Relaxed structures from a DFT study of an adatom of Li on free-standing monolayer 2H-MoTe2

They can include metastable forms and reference structures, such as a clean host or a free molecule. Learned potentials proposed many of the starting structures, and made any amorphous part.

A slab (LiMo36Te72, charge +1), relaxed in r2SCAN+rVV10:
109
Lattice="21.2375 0 0 -10.6187 18.3922 0 0 0 20" pbc="T T F"
Te 3.545 2.047 7.332
Te 7.081 2.046 7.323
Te 10.619 2.045 7.316
Te 14.158 2.046 7.323
Te 17.693 2.046 7.332
Te -1.773 5.105 7.33
Te 1.775 5.105 7.33
Te 5.314 5.108 7.323
Te 8.851 5.109 7.315
Te 12.388 5.109 7.314
Te 15.926 5.108 7.323
Te -3.541 8.174 7.316
Te 0.001 8.169 7.323
Te 3.543 8.173 7.318
Te 7.082 8.173 7.317
Te 10.619 8.172 7.315
Te 14.157 8.173 7.316
Te -5.311 11.239 7.317
Te -1.77 11.239 7.318
Te 1.772 11.239 7.318
Te 5.312 11.238 7.319
Te 8.852 11.237 7.325
Te 12.386 11.237 7.324
Te -7.085 14.303 7.331
Te -3.545 14.308 7.323
Te 0.001 14.306 7.318
Te 3.546 14.308 7.325
Te 7.085 14.303 7.332
Te 10.619 14.299 7.333
Te -5.311 17.376 7.331
Te -1.769 17.372 7.318
Te 1.77 17.372 7.318
Te 5.311 17.376 7.331
Te 0.001 2.043 7.36
Te -8.85 17.371 7.361
Te 8.85 17.371 7.361
Mo 3.555 0.017 9.139
Mo 7.085 0.002 9.119
Mo 10.619 0.002 9.113
Mo 14.152 0.002 9.12
Mo 17.683 0.016 9.139
Mo 1.792 3.071 9.138
Mo 5.314 3.067 9.126
Mo 8.852 3.068 9.114
Mo 12.386 3.069 9.114
Mo 15.925 3.067 9.126
Mo 19.446 3.071 9.138
Mo 0.001 6.124 9.123
Mo 3.546 6.134 9.119
Mo 7.085 6.131 9.114
Mo 10.62 6.13 9.112
Mo 14.155 6.131 9.113
Mo 17.693 6.135 9.118
Mo -5.311 9.195 9.112
Mo -1.772 9.195 9.113
Mo 1.773 9.194 9.114
Mo 5.313 9.194 9.114
Mo 8.852 9.191 9.115
Mo 12.387 9.191 9.114
Mo -3.542 12.26 9.114
Mo 0.001 12.261 9.112
Mo 3.543 12.26 9.115
Mo 7.079 12.254 9.121
Mo 10.619 12.257 9.127
Mo 14.159 12.255 9.119
Mo -5.316 15.33 9.124
Mo -1.77 15.33 9.114
Mo 1.77 15.33 9.115
Mo 5.316 15.33 9.125
Mo 8.856 15.306 9.14
Mo 12.382 15.305 9.139
Mo -0.001 0 9.156
Te 7.093 2.047 10.915
Te 10.619 2.045 10.91
Te 14.146 2.047 10.915
Te 0.001 2.089 10.915
Te 3.562 2.057 10.935
Te 17.676 2.057 10.935
Te -1.781 5.129 10.921
Te 1.782 5.129 10.921
Te 5.32 5.118 10.915
Te 8.854 5.111 10.91
Te 12.386 5.111 10.91
Te 15.919 5.118 10.914
Te -3.542 8.181 10.911
Te 0 8.178 10.91
Te 3.544 8.18 10.912
Te 7.082 8.173 10.91
Te 10.62 8.169 10.91
Te 14.158 8.173 10.909
Te -5.305 11.233 10.912
Te -1.769 11.24 10.908
Te 1.77 11.24 10.908
Te 5.307 11.233 10.913
Te 8.847 11.226 10.916
Te 12.392 11.226 10.915
Te -7.068 14.285 10.922
Te -3.536 14.303 10.91
Te 0 14.304 10.908
Te 3.537 14.303 10.911
Te 7.069 14.284 10.923
Te 10.619 14.279 10.936
Te -8.811 17.349 10.915
Te 8.811 17.349 10.917
Te -5.286 17.371 10.921
Te -1.763 17.37 10.912
Te 1.763 17.37 10.912
Te 5.286 17.371 10.922
Li 0.002 0.002 12.686

A slab (LiMo36Te72, charge +1), relaxed in r2SCAN+rVV10:
109
Lattice="21.2375 0 0 -10.6187 18.3922 0 0 0 20" pbc="T T F"
Te 3.544 2.049 7.246
Te 7.08 2.046 7.236
Te 10.618 2.047 7.233
Te 14.156 2.05 7.24
Te -1.768 5.111 7.238
Te 1.778 5.108 7.243
Te 5.313 5.11 7.238
Te 8.849 5.111 7.234
Te 12.386 5.111 7.235
Te 15.922 5.109 7.241
Te -3.542 8.172 7.235
Te 0.003 8.171 7.235
Te 3.544 8.173 7.234
Te 7.082 8.173 7.234
Te 10.618 8.174 7.235
Te 14.155 8.175 7.235
Te -5.312 11.24 7.234
Te -1.77 11.239 7.231
Te 1.773 11.239 7.23
Te 5.313 11.237 7.234
Te 8.851 11.236 7.239
Te 12.387 11.238 7.237
Te -7.083 14.305 7.241
Te -3.542 14.307 7.233
Te 0.001 14.306 7.23
Te 3.545 14.304 7.235
Te 7.086 14.299 7.244
Te 10.616 14.299 7.247
Te -8.846 17.369 7.244
Te -5.311 17.374 7.241
Te -1.771 17.373 7.233
Te 1.771 17.374 7.234
Te 5.309 17.369 7.238
Te 0.011 2.048 7.256
Te 17.691 2.048 7.252
Te 8.851 17.36 7.255
Mo 3.538 0.005 9.041
Mo 7.081 0.004 9.032
Mo 10.619 0.003 9.028
Mo 14.16 0.004 9.033
Mo -1.77 3.077 9.038
Mo 5.316 3.068 9.038
Mo 8.85 3.068 9.03
Mo 12.384 3.068 9.033
Mo 15.914 3.073 9.047
Mo 0.005 6.127 9.035
Mo 3.545 6.134 9.036
Mo 7.082 6.132 9.032
Mo 10.618 6.132 9.031
Mo 14.154 6.134 9.034
Mo 17.696 6.128 9.034
Mo -1.769 9.194 9.027
Mo 1.774 9.196 9.028
Mo 5.313 9.195 9.03
Mo 8.85 9.193 9.033
Mo 12.387 9.195 9.032
Mo 15.926 9.195 9.03
Mo -3.54 12.261 9.027
Mo 0.002 12.261 9.025
Mo 3.543 12.259 9.028
Mo 7.079 12.255 9.036
Mo 10.62 12.256 9.039
Mo 14.156 12.259 9.033
Mo -5.311 15.328 9.033
Mo -1.77 15.328 9.027
Mo 1.773 15.328 9.027
Mo 5.315 15.325 9.035
Mo 12.385 15.326 9.041
Mo -10.609 18.387 9.042
Mo 7.071 18.387 9.038
Mo 1.786 3.075 9.051
Mo 8.849 15.309 9.052
Te 3.561 2.047 10.839
Te 7.088 2.045 10.83
Te 10.614 2.044 10.827
Te 14.139 2.045 10.833
Te 17.689 2.049 10.818
Te 0.009 2.05 10.82
Te -1.769 5.123 10.831
Te 1.782 5.127 10.837
Te 5.317 5.114 10.831
Te 8.85 5.11 10.828
Te 12.383 5.112 10.829
Te 15.918 5.125 10.833
Te -3.54 8.179 10.825
Te 0.003 8.18 10.824
Te 3.543 8.181 10.827
Te 7.081 8.174 10.828
Te 10.619 8.173 10.828
Te 14.156 8.179 10.828
Te -5.307 11.239 10.825
Te -1.768 11.24 10.821
Te 1.77 11.24 10.822
Te 5.306 11.234 10.828
Te 8.849 11.231 10.832
Te 12.392 11.233 10.831
Te -7.075 14.3 10.83
Te -3.537 14.304 10.824
Te 0.001 14.304 10.82
Te 3.537 14.301 10.823
Te 7.069 14.287 10.837
Te 10.627 14.287 10.84
Te -8.838 17.365 10.837
Te -5.303 17.37 10.829
Te -1.768 17.37 10.824
Te 1.766 17.37 10.823
Te 5.298 17.364 10.83
Te 8.848 17.361 10.821
Li 19.468 1.024 12.77

A slab (LiMo36Te72, net moment 1 μB), relaxed in r2SCAN+rVV10:
109
Lattice="21.2375 0 0 -10.6187 18.3922 0 0 0 20" pbc="T T F"
Te 7.093 2.042 7.39
Te 10.626 2.044 7.378
Te 14.16 2.043 7.381
Te 17.697 2.029 7.4
Te 3.57 2.063 7.376
Te -1.767 5.092 7.388
Te 1.782 5.122 7.373
Te 5.316 5.117 7.39
Te 8.855 5.112 7.372
Te 12.393 5.111 7.378
Te 15.933 5.101 7.391
Te -3.541 8.169 7.379
Te -0.002 8.164 7.389
Te 3.541 8.181 7.37
Te 7.084 8.179 7.377
Te 10.623 8.178 7.377
Te 14.159 8.175 7.375
Te -5.314 11.242 7.378
Te -1.775 11.236 7.372
Te 1.764 11.237 7.375
Te 5.302 11.236 7.373
Te 8.85 11.242 7.38
Te 12.384 11.251 7.392
Te -7.091 14.321 7.386
Te -3.548 14.309 7.391
Te -0.003 14.3 7.374
Te 3.533 14.3 7.376
Te 7.067 14.29 7.396
Te 10.608 14.316 7.398
Te 8.787 17.337 7.373
Te -5.284 17.373 7.367
Te -1.759 17.367 7.37
Te 1.764 17.365 7.374
Te 5.289 17.366 7.394
Te 0.031 2.019 7.47
Te -8.856 17.421 7.478
Mo 14.134 0 9.178
Mo 3.663 0.056 9.196
Mo 1.87 3.128 9.197
Mo 5.328 3.072 9.183
Mo 8.864 3.074 9.171
Mo 12.394 3.067 9.173
Mo 15.924 3.053 9.188
Mo 19.436 3.074 9.2
Mo -3.532 6.131 9.179
Mo 0.007 6.113 9.183
Mo 7.095 6.138 9.171
Mo 10.62 6.133 9.17
Mo 14.159 6.135 9.174
Mo 3.533 6.156 9.177
Mo -1.776 9.198 9.172
Mo 1.776 9.198 9.171
Mo 5.306 9.198 9.17
Mo 8.853 9.201 9.172
Mo 12.392 9.195 9.173
Mo 15.925 9.196 9.172
Mo 7.068 12.24 9.177
Mo -7.073 12.271 9.179
Mo -3.54 12.253 9.172
Mo -0.007 12.257 9.169
Mo 3.534 12.259 9.17
Mo 10.605 12.268 9.186
Mo -5.321 15.344 9.182
Mo -1.762 15.33 9.171
Mo 1.766 15.321 9.171
Mo 5.291 15.317 9.183
Mo 8.826 15.312 9.201
Mo 12.381 15.296 9.199
Mo 10.459 18.314 9.226
Mo -3.515 18.372 9.177
Mo 0.002 18.387 9.17
Mo 7.049 18.377 9.202
Te 0.033 2.076 10.929
Te -8.806 17.395 10.918
Te 7.105 2.042 10.963
Te 10.624 2.043 10.964
Te 14.146 2.042 10.976
Te 17.681 2.04 10.992
Te 3.591 2.074 11.007
Te -1.774 5.117 10.984
Te 1.79 5.147 10.997
Te 5.322 5.128 10.962
Te 8.857 5.113 10.969
Te 12.389 5.112 10.966
Te 15.926 5.112 10.968
Te -3.542 8.178 10.968
Te -0.001 8.175 10.96
Te 3.543 8.188 10.973
Te 7.082 8.179 10.963
Te 10.621 8.175 10.965
Te 14.159 8.176 10.97
Te -5.308 11.238 10.969
Te -1.772 11.238 10.969
Te 1.763 11.238 10.964
Te 5.296 11.23 10.97
Te 8.842 11.23 10.976
Te 12.39 11.24 10.966
Te -7.073 14.301 10.985
Te -3.539 14.304 10.958
Te -0.003 14.297 10.965
Te 3.522 14.294 10.972
Te 7.047 14.268 10.976
Te 10.61 14.295 10.992
Te 8.731 17.304 11.04
Te -5.259 17.367 11.002
Te -1.752 17.364 10.974
Te 1.755 17.361 10.971
Te 5.259 17.36 10.979
Li 0.008 0.001 12.633

A slab (LiMo36Te72, net moment 1 μB), relaxed in r2SCAN+rVV10:
109
Lattice="21.2375 0 0 -10.6187 18.3922 0 0 0 20" pbc="T T F"
Te -0.008 2.044 7.42
Te 3.54 2.045 7.377
Te 7.074 2.042 7.376
Te 10.612 2.043 7.368
Te 14.15 2.043 7.377
Te 17.682 2.045 7.377
Te -1.782 5.106 7.382
Te 1.768 5.106 7.381
Te 5.305 5.106 7.377
Te 8.843 5.107 7.366
Te 12.38 5.107 7.366
Te 15.918 5.107 7.376
Te -3.549 8.173 7.366
Te -0.008 8.169 7.373
Te 3.532 8.174 7.366
Te 7.073 8.171 7.367
Te 10.611 8.169 7.365
Te 14.149 8.171 7.368
Te -5.316 11.235 7.366
Te -1.778 11.236 7.366
Te 1.762 11.237 7.367
Te 5.3 11.235 7.366
Te 8.841 11.234 7.376
Te 12.379 11.234 7.377
Te -7.089 14.298 7.38
Te -3.55 14.303 7.374
Te -0.008 14.302 7.366
Te 3.533 14.304 7.373
Te 7.073 14.298 7.381
Te 10.611 14.293 7.376
Te -8.856 17.368 7.424
Te -5.314 17.37 7.381
Te -1.774 17.367 7.367
Te 1.761 17.368 7.366
Te 5.3 17.372 7.38
Te 8.84 17.367 7.42
Mo 3.566 0.025 9.186
Mo 10.613 -0.002 9.161
Mo 17.659 0.024 9.186
Mo 21.226 0 9.211
Mo 1.802 3.076 9.186
Mo 5.304 3.062 9.175
Mo 8.846 3.067 9.163
Mo 12.377 3.067 9.163
Mo 15.919 3.065 9.175
Mo 19.419 3.075 9.186
Mo -0.007 6.128 9.171
Mo 3.536 6.14 9.167
Mo 7.079 6.129 9.163
Mo 10.611 6.128 9.161
Mo 14.145 6.129 9.163
Mo 17.686 6.139 9.167
Mo -1.78 9.194 9.162
Mo 1.763 9.195 9.161
Mo 5.302 9.193 9.161
Mo 8.844 9.187 9.162
Mo 12.378 9.186 9.163
Mo 15.92 9.194 9.161
Mo 7.063 12.249 9.166
Mo -3.547 12.255 9.162
Mo -0.009 12.258 9.159
Mo 3.531 12.256 9.161
Mo 10.609 12.257 9.174
Mo 14.159 12.251 9.167
Mo -5.319 15.323 9.172
Mo -1.775 15.324 9.162
Mo 1.758 15.325 9.161
Mo 5.3 15.326 9.171
Mo 8.85 15.282 9.185
Mo 12.374 15.281 9.186
Mo -3.535 18.386 9.167
Mo 3.522 18.387 9.167
Te 7.086 2.042 10.958
Te 10.612 2.042 10.955
Te 14.137 2.043 10.958
Te -0.008 2.1 10.954
Te 3.557 2.055 10.987
Te 17.664 2.055 10.987
Te -1.79 5.131 10.966
Te 1.776 5.131 10.967
Te 5.311 5.116 10.958
Te 8.845 5.108 10.957
Te 12.377 5.108 10.957
Te 15.912 5.117 10.959
Te -3.55 8.18 10.959
Te -0.008 8.179 10.956
Te 3.534 8.181 10.958
Te 7.072 8.171 10.955
Te 10.611 8.167 10.957
Te 14.15 8.171 10.955
Te -5.31 11.23 10.959
Te -1.776 11.237 10.955
Te 1.76 11.238 10.954
Te 5.294 11.23 10.958
Te 8.835 11.224 10.958
Te 12.385 11.224 10.957
Te -7.072 14.278 10.968
Te -3.541 14.298 10.956
Te -0.008 14.299 10.955
Te 3.524 14.299 10.955
Te 7.056 14.279 10.965
Te 10.611 14.273 10.986
Te -8.807 17.339 10.951
Te 8.791 17.338 10.953
Te -5.289 17.365 10.967
Te -1.767 17.365 10.958
Te 1.754 17.365 10.959
Te 5.274 17.367 10.967
Li 10.612 18.388 12.635

A slab (LiMo36Te72, net moment 1 μB), relaxed in r2SCAN+rVV10:
109
Lattice="21.2375 0 0 -10.6187 18.3922 0 0 0 20" pbc="T T F"
Te 3.554 2.038 7.323
Te 7.086 2.044 7.31
Te 10.617 2.043 7.308
Te 14.151 2.036 7.322
Te 17.697 2.047 7.346
Te 0.015 2.055 7.332
Te -1.767 5.133 7.296
Te 1.777 5.11 7.323
Te 5.314 5.11 7.31
Te 8.851 5.113 7.31
Te 12.389 5.109 7.313
Te 15.924 5.107 7.316
Te -3.541 8.174 7.314
Te 0.005 8.178 7.309
Te 3.545 8.177 7.31
Te 7.083 8.178 7.308
Te 10.618 8.178 7.306
Te 14.156 8.176 7.309
Te -5.308 11.237 7.303
Te -1.769 11.237 7.306
Te 1.769 11.237 7.304
Te 5.312 11.242 7.305
Te 12.388 11.242 7.306
Te 8.85 11.251 7.318
Te -7.075 14.3 7.319
Te -3.536 14.299 7.305
Te -0.003 14.298 7.303
Te 3.534 14.297 7.317
Te 7.079 14.316 7.314
Te 10.618 14.316 7.312
Te 5.251 17.345 7.267
Te -8.798 17.354 7.276
Te -5.289 17.365 7.306
Te -1.769 17.364 7.305
Te 1.751 17.365 7.309
Te 8.85 17.414 7.383
Mo 10.607 -0.001 9.104
Mo -1.75 3.137 9.112
Mo 1.802 3.074 9.12
Mo 5.324 3.068 9.108
Mo 8.853 3.067 9.103
Mo 12.379 3.063 9.108
Mo 15.899 3.08 9.119
Mo -3.535 6.131 9.109
Mo -0.007 6.141 9.11
Mo 3.55 6.138 9.108
Mo 7.081 6.135 9.103
Mo 10.62 6.137 9.103
Mo 14.157 6.137 9.107
Mo -5.312 9.201 9.103
Mo -1.766 9.198 9.103
Mo 1.772 9.199 9.103
Mo 5.316 9.202 9.102
Mo 8.852 9.198 9.103
Mo 12.385 9.2 9.102
Mo 3.537 12.248 9.103
Mo 14.163 12.249 9.103
Mo -3.541 12.258 9.101
Mo 0.001 12.259 9.101
Mo 7.068 12.271 9.107
Mo 10.631 12.272 9.107
Mo -8.846 15.338 9.109
Mo -5.294 15.325 9.103
Mo -1.768 15.319 9.101
Mo 1.755 15.321 9.103
Mo 5.301 15.337 9.108
Mo 8.851 15.296 9.118
Mo -10.469 18.383 9.11
Mo -7.054 18.367 9.11
Mo -3.528 18.388 9.104
Mo 3.521 18.367 9.109
Mo 6.919 18.356 9.109
Te 8.85 17.407 10.82
Te 3.57 2.034 10.901
Te 7.091 2.042 10.899
Te 10.612 2.042 10.901
Te 14.136 2.033 10.901
Te 0.021 2.059 10.886
Te 17.692 2.051 10.867
Te -1.768 5.143 10.922
Te 1.781 5.126 10.9
Te 5.318 5.113 10.901
Te 8.851 5.113 10.896
Te 12.385 5.111 10.898
Te 15.92 5.123 10.905
Te -3.541 8.182 10.895
Te 0.004 8.185 10.9
Te 3.546 8.182 10.897
Te 7.083 8.179 10.897
Te 10.619 8.179 10.899
Te 14.155 8.181 10.898
Te -5.306 11.238 10.901
Te -1.769 11.24 10.896
Te 1.767 11.238 10.899
Te 5.308 11.239 10.902
Te 8.85 11.246 10.892
Te 12.392 11.239 10.9
Te -7.07 14.297 10.89
Te -3.534 14.297 10.898
Te -0.005 14.297 10.9
Te 3.528 14.293 10.891
Te 7.068 14.305 10.906
Te 10.629 14.304 10.909
Te -8.79 17.348 10.941
Te 5.244 17.341 10.949
Te -5.283 17.361 10.904
Te -1.769 17.361 10.9
Te 1.745 17.361 10.901
Li 19.451 0.982 12.733

A slab (LiMo36Te72, net moment 1 μB), relaxed in r2SCAN+rVV10:
109
Lattice="21.2375 0 0 -10.6187 18.3922 0 0 0 20" pbc="T T F"
Te 0.001 2.046 7.43
Te 3.548 2.049 7.382
Te 7.081 2.044 7.38
Te 10.62 2.043 7.371
Te 14.159 2.042 7.382
Te 17.691 2.046 7.384
Te -1.773 5.111 7.385
Te 1.776 5.112 7.386
Te 5.312 5.109 7.383
Te 8.85 5.108 7.369
Te 12.388 5.107 7.367
Te 15.928 5.108 7.378
Te -3.539 8.178 7.367
Te 0.002 8.175 7.379
Te 3.542 8.178 7.374
Te 7.081 8.173 7.374
Te 10.618 8.171 7.369
Te 14.157 8.172 7.367
Te -5.308 11.238 7.367
Te -1.768 11.242 7.37
Te 1.772 11.241 7.375
Te 5.309 11.237 7.377
Te 8.848 11.237 7.384
Te 12.386 11.237 7.38
Te -7.083 14.301 7.383
Te -3.542 14.307 7.377
Te 0.002 14.306 7.373
Te 3.544 14.306 7.385
Te 7.081 14.299 7.392
Te 10.617 14.296 7.385
Te -8.849 17.371 7.431
Te -5.307 17.374 7.384
Te -1.766 17.37 7.37
Te 1.769 17.368 7.374
Te 5.308 17.372 7.39
Te 8.848 17.369 7.432
Mo -0.002 0.001 9.221
Mo 3.576 0.029 9.191
Mo 10.619 -0.001 9.166
Mo 17.665 0.027 9.196
Mo 1.812 3.084 9.192
Mo 5.312 3.065 9.18
Mo 8.854 3.068 9.166
Mo 12.386 3.068 9.166
Mo 15.927 3.066 9.179
Mo 19.426 3.083 9.192
Mo -3.543 6.144 9.169
Mo 0.002 6.133 9.177
Mo 3.544 6.143 9.174
Mo 7.087 6.13 9.168
Mo 10.62 6.129 9.163
Mo 14.154 6.131 9.163
Mo -5.31 9.196 9.161
Mo -1.772 9.2 9.165
Mo 1.774 9.2 9.17
Mo 5.311 9.194 9.17
Mo 8.852 9.189 9.169
Mo 12.387 9.188 9.164
Mo -7.072 12.252 9.169
Mo -3.54 12.258 9.164
Mo 0 12.262 9.166
Mo 3.541 12.258 9.173
Mo 7.071 12.251 9.178
Mo 10.618 12.258 9.181
Mo -5.312 15.326 9.174
Mo -1.767 15.328 9.166
Mo 1.768 15.327 9.171
Mo 5.311 15.327 9.184
Mo 8.856 15.283 9.197
Mo 12.381 15.283 9.192
Mo -3.528 18.388 9.17
Mo 3.529 18.388 9.175
Te 7.094 2.044 10.962
Te 10.62 2.044 10.959
Te 14.146 2.046 10.963
Te 0.001 2.105 10.959
Te 3.566 2.059 10.993
Te 17.673 2.06 10.993
Te -1.783 5.137 10.971
Te 1.783 5.137 10.974
Te 5.319 5.119 10.963
Te 8.855 5.109 10.96
Te 12.387 5.11 10.958
Te 15.921 5.121 10.96
Te -3.543 8.185 10.96
Te -0.001 8.185 10.961
Te 3.542 8.183 10.967
Te 7.082 8.171 10.962
Te 10.621 8.167 10.96
Te 14.159 8.173 10.956
Te -5.303 11.232 10.96
Te -1.77 11.242 10.959
Te 1.767 11.242 10.964
Te 5.303 11.231 10.97
Te 8.845 11.224 10.967
Te 12.395 11.225 10.961
Te -7.064 14.279 10.971
Te -3.534 14.3 10.958
Te -0.001 14.304 10.962
Te 3.533 14.301 10.967
Te 7.065 14.28 10.979
Te 10.62 14.274 10.994
Te -8.797 17.342 10.958
Te 8.799 17.341 10.964
Te -5.28 17.368 10.971
Te -1.761 17.368 10.963
Te 1.76 17.368 10.966
Te 5.281 17.37 10.978
Li 0.006 0.004 12.633

A slab (LiMo36Te72, charge +1), relaxed in HSE06:
109
Lattice="21.0747 0 0 -10.5374 18.2512 0 0 0 20" pbc="T T F"
Te 7.027 2.032 7.248
Te 8.782 5.072 7.248
Te 7.026 8.111 7.248
Te 10.536 8.111 7.247
Te 14.048 8.111 7.249
Te -5.269 11.152 7.246
Te -1.755 11.152 7.248
Te 1.759 11.153 7.25
Te 12.292 11.151 7.247
Te -7.028 14.194 7.248
Te -3.512 14.196 7.246
Te 0.003 14.196 7.249
Te -8.778 17.236 7.249
Te -5.268 17.241 7.248
Te -1.754 17.24 7.248
Te 0.009 2.035 7.265
Te 3.515 2.036 7.256
Te 10.537 2.031 7.25
Te 14.047 2.034 7.26
Te 17.553 2.034 7.266
Te -1.756 5.074 7.254
Te 1.763 5.07 7.258
Te 5.271 5.073 7.251
Te 12.292 5.071 7.252
Te 15.8 5.069 7.259
Te -3.514 8.11 7.252
Te 0.003 8.11 7.253
Te 3.515 8.112 7.25
Te 5.27 11.152 7.25
Te 8.78 11.151 7.251
Te 3.516 14.195 7.254
Te 7.028 14.19 7.258
Te 10.532 14.19 7.255
Te 1.758 17.241 7.253
Te 5.266 17.237 7.255
Te 8.78 17.227 7.266
Mo 3.511 0.004 9.039
Mo 7.026 0.004 9.036
Mo 10.537 0.003 9.039
Mo 14.051 0.004 9.046
Mo 5.274 3.045 9.041
Mo 8.781 3.045 9.038
Mo 12.289 3.045 9.044
Mo -1.757 3.053 9.044
Mo 0.003 6.08 9.044
Mo 3.517 6.087 9.043
Mo 7.027 6.085 9.038
Mo 10.536 6.085 9.039
Mo 14.045 6.087 9.044
Mo 17.56 6.082 9.044
Mo -1.756 9.124 9.038
Mo 1.76 9.125 9.04
Mo 5.271 9.125 9.039
Mo 8.782 9.124 9.038
Mo 12.291 9.125 9.037
Mo 15.803 9.125 9.037
Mo -3.513 12.167 9.034
Mo 0.002 12.168 9.037
Mo 3.515 12.165 9.04
Mo 7.024 12.163 9.043
Mo 10.538 12.163 9.04
Mo 14.048 12.165 9.035
Mo -5.27 15.211 9.033
Mo -1.756 15.211 9.035
Mo 1.758 15.211 9.039
Mo 5.274 15.21 9.045
Mo 12.289 15.208 9.039
Mo -10.527 18.246 9.041
Mo 7.016 18.247 9.044
Mo 1.771 3.051 9.055
Mo 15.792 3.05 9.058
Mo 8.782 15.193 9.055
Te 0.007 2.031 10.815
Te 3.533 2.028 10.833
Te 7.031 2.028 10.827
Te 10.531 2.029 10.829
Te 14.03 2.03 10.838
Te 17.557 2.032 10.818
Te -1.756 5.082 10.832
Te 1.767 5.086 10.836
Te 5.276 5.074 10.829
Te 8.781 5.072 10.827
Te 12.286 5.075 10.831
Te 15.796 5.087 10.837
Te -3.515 8.117 10.827
Te 0.002 8.116 10.827
Te 3.517 8.117 10.829
Te 7.027 8.111 10.827
Te 10.537 8.112 10.827
Te 14.046 8.118 10.828
Te 5.267 11.148 10.83
Te 8.782 11.146 10.829
Te 12.297 11.149 10.826
Te -5.268 11.155 10.823
Te -1.757 11.155 10.823
Te 1.756 11.154 10.827
Te -7.022 14.192 10.822
Te -3.513 14.196 10.821
Te -0.001 14.196 10.824
Te 3.51 14.192 10.828
Te 7.018 14.178 10.836
Te 10.548 14.178 10.833
Te -8.769 17.23 10.827
Te -5.264 17.237 10.822
Te -1.757 17.237 10.824
Te 1.751 17.237 10.829
Te 5.259 17.232 10.833
Te 8.783 17.23 10.815
Li 19.314 1.016 12.754

A slab (LiMo36Te72, net moment 1 μB), relaxed in HSE06:
109
Lattice="21.0747 0 0 -10.5374 18.2512 0 0 0 20" pbc="T T F"
Te 3.526 2.041 7.43
Te 7.035 2.018 7.42
Te 10.543 2.027 7.405
Te 14.045 2.027 7.411
Te 17.551 2.016 7.431
Te -1.76 5.063 7.419
Te 1.761 5.096 7.392
Te 5.27 5.073 7.416
Te 8.782 5.07 7.406
Te 12.293 5.072 7.408
Te 15.805 5.065 7.419
Te -3.517 8.113 7.408
Te -0.003 8.107 7.416
Te 3.515 8.117 7.404
Te 7.029 8.115 7.407
Te 10.538 8.115 7.405
Te 14.046 8.115 7.405
Te -1.756 11.15 7.402
Te 5.265 11.149 7.403
Te -5.272 11.156 7.404
Te 1.755 11.151 7.405
Te 8.782 11.156 7.409
Te 12.29 11.168 7.424
Te -7.031 14.212 7.416
Te -3.513 14.193 7.422
Te 0.003 14.188 7.403
Te 3.51 14.189 7.407
Te 7.018 14.184 7.429
Te 10.53 14.21 7.423
Te -5.214 17.221 7.37
Te -1.735 17.229 7.401
Te 1.754 17.229 7.405
Te 5.246 17.233 7.422
Te 8.715 17.209 7.398
Te 0.007 2.018 7.485
Te -8.785 17.295 7.515
Mo 3.688 0 9.215
Mo 14.027 -0.001 9.201
Mo 8.795 3.041 9.194
Mo 12.293 3.043 9.196
Mo 15.793 3.033 9.209
Mo 1.802 3.133 9.218
Mo 5.291 3.051 9.205
Mo 19.275 3.058 9.221
Mo -3.513 6.092 9.201
Mo 0.004 6.077 9.205
Mo 3.505 6.101 9.199
Mo 7.031 6.091 9.194
Mo 10.536 6.087 9.193
Mo 14.046 6.089 9.196
Mo -1.762 9.129 9.194
Mo 1.76 9.128 9.194
Mo 5.269 9.129 9.193
Mo 8.786 9.13 9.195
Mo 12.293 9.125 9.195
Mo 15.8 9.13 9.194
Mo 7.017 12.145 9.2
Mo -7.011 12.179 9.2
Mo -3.51 12.153 9.194
Mo -0.002 12.163 9.192
Mo 3.511 12.163 9.195
Mo 10.52 12.18 9.208
Mo -5.27 15.226 9.204
Mo -1.739 15.208 9.194
Mo 1.755 15.2 9.195
Mo 5.252 15.202 9.206
Mo 8.768 15.201 9.223
Mo 12.288 15.173 9.219
Mo -3.482 18.22 9.199
Mo 0.008 18.247 9.194
Mo 6.988 18.237 9.224
Mo 10.362 18.196 9.245
Te -8.738 17.27 10.919
Te 3.545 2.05 10.995
Te 7.046 2.019 10.978
Te 10.541 2.026 10.983
Te 14.032 2.028 10.992
Te 17.535 2.028 11.005
Te 0.009 2.074 10.956
Te -1.768 5.089 10.997
Te 1.769 5.12 11.021
Te 5.276 5.083 10.981
Te 8.783 5.071 10.98
Te 12.29 5.074 10.981
Te 15.799 5.076 10.983
Te -3.518 8.121 10.983
Te -0.003 8.117 10.978
Te 3.517 8.124 10.985
Te 7.028 8.115 10.98
Te 10.538 8.112 10.982
Te 14.047 8.116 10.983
Te 5.259 11.143 10.988
Te 8.776 11.145 10.991
Te -5.266 11.152 10.986
Te -1.755 11.151 10.984
Te 1.753 11.151 10.981
Te 12.296 11.157 10.977
Te -7.013 14.194 10.998
Te -3.504 14.188 10.972
Te 0.003 14.185 10.984
Te 3.5 14.183 10.989
Te 6.999 14.161 10.988
Te 10.533 14.19 11.009
Te -5.191 17.215 11.042
Te -1.729 17.227 10.989
Te 1.745 17.227 10.987
Te 5.217 17.227 10.997
Te 8.662 17.176 11.058
Li -10.516 18.249 12.63
